Relaxed surfaces of Sr2In7 (P-3m1)

Miller indices refer to the conventional cell with roughly a = 6.8 Å, c = 6.6 Å. A slab's termination, or an adsorbate's site, needn't be the most stable one. Unless it was free, the lattice is the bulk crystal's, which may come from another functional.

A (10-10) slab (21 In and 6 Sr atoms), relaxed in r2SCAN:
27
Lattice="6.6023 0 0 0 6.6812 0 0 0 31.1084" pbc="T T F"
In 4.371 3.341 7.524
Sr 5.647 0 7.962
In 2.332 1.524 8.692
In 2.332 5.157 8.692
In 0.059 3.341 9.567
In 4.466 1.599 10.826
In 4.466 5.082 10.826
Sr 0.952 0 11.681
In 2.186 3.341 11.745
In 4.39 0 13.528
Sr 5.699 3.341 13.663
In 2.205 1.81 14.499
In 2.205 4.871 14.499
In 0 0 15.554
In 4.397 1.81 16.609
In 4.397 4.871 16.609
Sr 0.904 3.341 17.445
In 2.212 0 17.58
Sr 5.651 0 19.428
In 4.417 3.341 19.364
In 2.137 1.599 20.283
In 2.137 5.082 20.283
In 6.544 3.341 21.541
In 4.271 1.524 22.416
In 4.271 5.157 22.416
Sr 0.955 0 23.147
In 2.231 3.341 23.584

A (20-21) slab (28 In and 8 Sr atoms), relaxed in r2SCAN:
36
Lattice="6.6812 0 0 3.3406 14.4167 0 0 0 24.3705" pbc="T T F"
Sr 3.344 0.116 7.821
In 6.685 10.853 7.933
In 6.685 0.978 8.005
In 4.93 8.425 8.141
In 8.436 8.422 8.141
In 1.785 3.38 8.185
In 4.899 3.374 8.183
In 6.679 5.83 8.389
Sr 3.343 11.927 8.692
Sr 3.341 6.046 10.175
In 1.541 0.188 10.752
In 5.147 0.192 10.754
In 3.341 2.576 10.78
In 6.689 12.129 10.805
In 4.905 9.663 10.943
In 8.464 9.66 10.94
In 6.682 7.258 10.971
Sr 6.68 3.593 11.415
Sr 3.342 12.226 12.955
In 1.557 6.159 13.431
In 5.117 6.157 13.427
In 3.339 8.561 13.4
In 1.534 1.211 13.616
In 5.14 1.215 13.619
In 3.333 3.69 13.565
In 6.681 13.243 13.591
Sr 6.68 9.773 14.196
Sr 6.678 3.893 15.678
In 3.343 9.99 15.982
In 5.092 7.394 16.23
In 8.267 7.398 16.23
In 5.123 12.445 16.187
In 8.237 12.44 16.186
In 6.677 0.425 16.366
In 3.336 4.967 16.438
Sr 3.337 1.287 16.55

A (11-21) slab (28 In and 8 Sr atoms), relaxed in r2SCAN:
36
Lattice="9.393 0 0 2.2646 9.116 0 0 0 26.3333" pbc="T T F"
In 3.918 0.763 7.763
In 3.424 8.901 8.021
In 7.225 4.635 8.094
Sr 10.861 6.085 8.43
In 4.428 3.53 8.86
In 7.639 7.476 8.92
Sr 7.488 1.242 9.016
In 1.613 2.513 9.21
In 4.866 6.519 9.444
In 8.96 4.277 10.671
In 2.683 8.193 11.061
In 6.144 3.569 11.3
Sr 3.983 0.672 11.385
In 9.216 7.224 11.564
In 0.768 1.86 12.14
Sr 2.931 4.753 12.102
In 6.356 6.388 12.18
In 7.326 1 12.63
In 4.22 8.029 13.703
In 5.191 2.641 14.153
Sr 8.615 4.276 14.231
In 10.778 7.169 14.193
In 2.33 1.805 14.769
Sr 7.564 8.356 14.948
In 5.402 5.459 15.033
In 8.863 0.836 15.273
In 2.586 4.752 15.662
In 6.681 2.51 16.889
In 9.933 6.516 17.123
Sr 4.059 7.787 17.317
In 3.907 1.553 17.413
In 7.118 5.499 17.474
Sr 10.078 2.944 17.903
In 4.321 4.394 18.239
In 8.122 0.128 18.313
In 7.629 8.265 18.57

A (0001) slab (28 In and 8 Sr atoms), relaxed in r2SCAN:
36
Lattice="6.6812 0 0 0 11.5721 0 0 0 28.6047" pbc="T T F"
In 0 0.047 7.847
Sr 0 3.797 8.831
Sr 3.341 9.784 8.832
In 3.341 3.902 9.697
In 1.665 6.766 9.681
In 5.016 6.766 9.681
In 0 9.346 9.816
In 1.851 1.135 9.934
In 4.831 1.135 9.934
In 0 2.192 12.089
In 1.582 4.841 12.078
In 5.099 4.841 12.078
In 3.341 7.777 12.107
In 1.778 10.481 12.05
In 4.903 10.481 12.05
Sr 3.341 1.937 13.281
Sr 0 7.726 13.349
In 0 0.065 14.189
In 3.341 5.721 14.416
Sr 0 3.849 15.324
Sr 3.341 9.632 15.255
In 1.758 0.945 16.526
In 4.923 0.945 16.526
In 3.341 3.594 16.516
In 0 9.581 16.497
In 1.563 6.877 16.555
In 5.119 6.877 16.555
In 1.49 4.651 18.67
In 5.191 4.651 18.67
In 3.341 8.012 18.789
In 0 1.884 18.907
In 1.676 10.592 18.924
In 5.005 10.592 18.924
Sr 3.341 1.989 19.774
Sr 0 7.574 19.773
In 3.341 5.739 20.758
